Relaxed surfaces of LaYO2 (Pnma)

Miller indices refer to the conventional cell with roughly a = 9.0 Å, b = 3.8 Å, c = 9.9 Å. A slab's termination, or an adsorbate's site, needn't be the most stable one. Unless it was free, the lattice is the bulk crystal's, which may come from another functional.

A (011) slab (12 La, 24 O and 12 Y atoms), relaxed in PBEsol:
48
Lattice="8.8398 0 0 0 10.4947 0 0 0 25.2518" pbc="T T F"
O 7.903 -0.001 7.925
O 5.357 5.246 7.925
Y 5.781 0.113 8.056
Y 7.478 5.36 8.056
O 4.051 1.296 8.58
O 0.369 6.543 8.58
La 0.049 1.874 8.692
La 4.371 7.121 8.692
La 4.471 3.461 9.18
La 8.788 8.709 9.18
O 8.292 4.038 9.539
O 4.968 9.285 9.539
Y 3.108 0.052 10.068
O 0.94 0.279 10.051
Y 1.312 5.299 10.068
O 3.48 5.526 10.051
O 5.28 3.564 11.419
O 7.98 8.811 11.419
Y 7.468 3.744 11.577
Y 5.792 8.992 11.577
O 0.475 5.002 12.081
O 3.945 10.25 12.081
La 0.12 0.346 12.313
La 4.3 5.593 12.313
La 4.539 1.906 12.939
La 8.72 7.154 12.939
O 8.365 2.497 13.171
O 4.895 7.745 13.171
Y 1.372 3.755 13.675
Y 3.048 9.003 13.675
O 3.56 3.936 13.833
O 0.86 9.183 13.833
O 5.36 1.974 15.201
Y 7.528 2.2 15.184
O 7.9 7.221 15.201
Y 5.732 7.448 15.184
O 0.548 3.462 15.713
O 3.872 8.709 15.713
La 4.369 4.038 16.072
La 0.051 9.286 16.072
La 4.468 0.379 16.56
La 8.791 5.626 16.56
O 8.471 0.957 16.672
O 4.789 6.204 16.672
Y 1.361 2.139 17.196
Y 3.059 7.387 17.196
O 3.483 2.253 17.326
O 0.937 7.501 17.326

A (210) slab (16 La, 32 O and 16 Y atoms), relaxed in PBEsol:
64
Lattice="9.7171 0 0 0 11.8745 0 0 0 27.7125" pbc="T T F"
O 1.235 0.533 8.39
O 3.624 6.47 8.39
La 1.585 5.775 8.85
La 3.273 11.712 8.85
Y 0.744 2.388 9.372
Y 4.114 8.325 9.372
O 2.696 3.878 9.481
O 2.163 9.816 9.481
Y 4.726 5.046 9.674
Y 0.133 10.983 9.674
La 6.607 1.555 10.181
La 7.969 7.493 10.181
O 8.901 1.029 10.259
O 5.674 6.966 10.259
O 4.464 0.626 10.668
O 0.395 6.563 10.668
O 5.374 3.371 10.956
O 9.202 9.309 10.956
O 0.882 3.068 11.458
O 3.977 9.005 11.458
La 3.236 2.551 11.653
La 1.623 8.488 11.653
Y 0.192 4.992 12.215
Y 4.667 10.93 12.215
Y 9.243 1.63 12.495
Y 5.333 7.567 12.495
La 6.425 3.97 13.091
La 8.15 9.908 13.091
O 8.747 3.54 13.573
O 5.828 9.477 13.573
O 4.195 3.272 13.698
O 0.664 9.209 13.698
O 9.053 0.018 14.015
O 5.522 5.955 14.015
O 0.97 5.688 14.14
O 3.889 11.625 14.14
La 3.292 5.257 14.621
La 1.567 11.194 14.621
Y 4.385 1.661 15.218
Y 0.474 7.598 15.218
Y 9.525 4.235 15.498
Y 5.05 10.172 15.498
La 8.094 0.739 16.059
La 6.481 6.676 16.059
O 5.74 0.223 16.255
O 8.835 6.16 16.255
O 4.343 5.856 16.757
O 0.515 11.793 16.757
O 9.323 2.664 17.044
O 5.253 8.601 17.044
La 1.749 1.735 17.531
O 4.043 2.262 17.453
La 3.11 7.672 17.531
O 0.816 8.199 17.453
Y 4.991 4.182 18.039
Y 9.584 10.119 18.039
O 7.021 5.349 18.232
O 7.554 11.286 18.232
Y 5.603 0.903 18.34
Y 8.973 6.84 18.34
La 8.132 3.453 18.862
La 6.444 9.39 18.862
O 6.093 2.758 19.322
O 8.482 8.695 19.322

A (111) slab (16 La, 32 O and 16 Y atoms), relaxed in PBEsol:
64
Lattice="9.688 0 0 1.6222 10.3685 0 0 0 29.8185" pbc="T T F"
La 2.72 0.504 8.466
O 5.821 9.139 8.472
O 9.11 6.863 9.211
La 7.987 8.871 9.336
O 7.266 3.155 9.417
O 3.641 2.182 9.548
Y 8.685 1.554 9.62
Y 4.77 7.684 9.711
O 1.099 1.198 9.931
La 7.756 5.238 10.152
Y 1.311 6.829 10.164
O 6.925 0.538 10.406
Y 5.549 2.297 10.42
O 6.671 7.39 10.571
La 2.04 3.06 11.097
O 3.18 7.52 11.225
O 1.422 5.345 11.772
La 2.737 9.862 11.772
O 7.72 5.424 12.487
O 5.62 1.886 12.582
Y 7.261 0.277 12.681
O 2.03 1.435 12.798
Y 3.248 6.165 12.943
La 6.738 7.627 12.919
Y 9.667 5.393 13.45
O 10.874 10.176 13.543
La 6.252 3.938 13.609
Y 3.987 0.88 13.687
O 5.224 6.119 13.877
O 7.313 9.72 13.926
La 0.446 1.802 14.602
O 1.764 6.283 14.581
O 9.547 4.086 15.238
La 10.864 8.566 15.216
O 3.997 0.649 15.893
O 6.086 4.25 15.941
Y 7.323 9.488 16.131
La 5.059 6.431 16.21
O 0.436 0.192 16.275
Y 1.643 4.976 16.368
La 4.572 2.741 16.9
Y 8.062 4.203 16.875
O 9.28 8.933 17.021
Y 4.049 10.091 17.138
O 5.69 8.483 17.237
O 3.59 4.945 17.332
La 8.573 0.506 18.047
O 9.888 5.024 18.046
O 8.13 2.848 18.593
La 9.27 7.309 18.721
O 4.639 2.978 19.248
Y 5.761 8.072 19.398
O 4.385 9.83 19.412
Y 9.999 3.539 19.654
La 3.554 5.131 19.667
O 10.211 9.17 19.887
Y 6.54 2.684 20.107
Y 2.626 8.815 20.199
O 7.669 8.187 20.271
O 4.044 7.214 20.402
La 3.323 1.498 20.483
O 2.2 3.506 20.607
O 5.489 1.23 21.346
La 8.59 9.865 21.352
